Relaxed crystal structures

Zn2GeTe4 (I-42m), relaxed in HSE06:
{"group": "I-42m", "cell": {"a": 6.165, "c": 11.548}, "sites": [["Zn", "4d", 0, 0.5, 0.25], ["Ge", "2a", 0, 0, 0], ["Te", "8i", 0.2456, 0.2456, 0.3827]]}

Hg2GeS4 (I-42m), relaxed in HSE06:
{"group": "I-42m", "cell": {"a": 5.938, "c": 10.199}, "sites": [["Hg", "4d", 0, 0.5, 0.25], ["Ge", "2a", 0, 0, 0], ["S", "8i", 0.2304, 0.2304, 0.107]]}

CuGeAsSe (Pmn21), relaxed in HSE06:
{"group": "Pmn2_1", "cell": {"a": 3.943, "b": 7.903, "c": 5.641}, "sites": [["Ge", "2a", 0, 0.1219, 0], ["Cu", "2a", 0, 0.6263, 0.0371], ["As", "2a", 0, 0.8599, 0.7668], ["Se", "2a", 0, 0.3768, 0.7833]]}
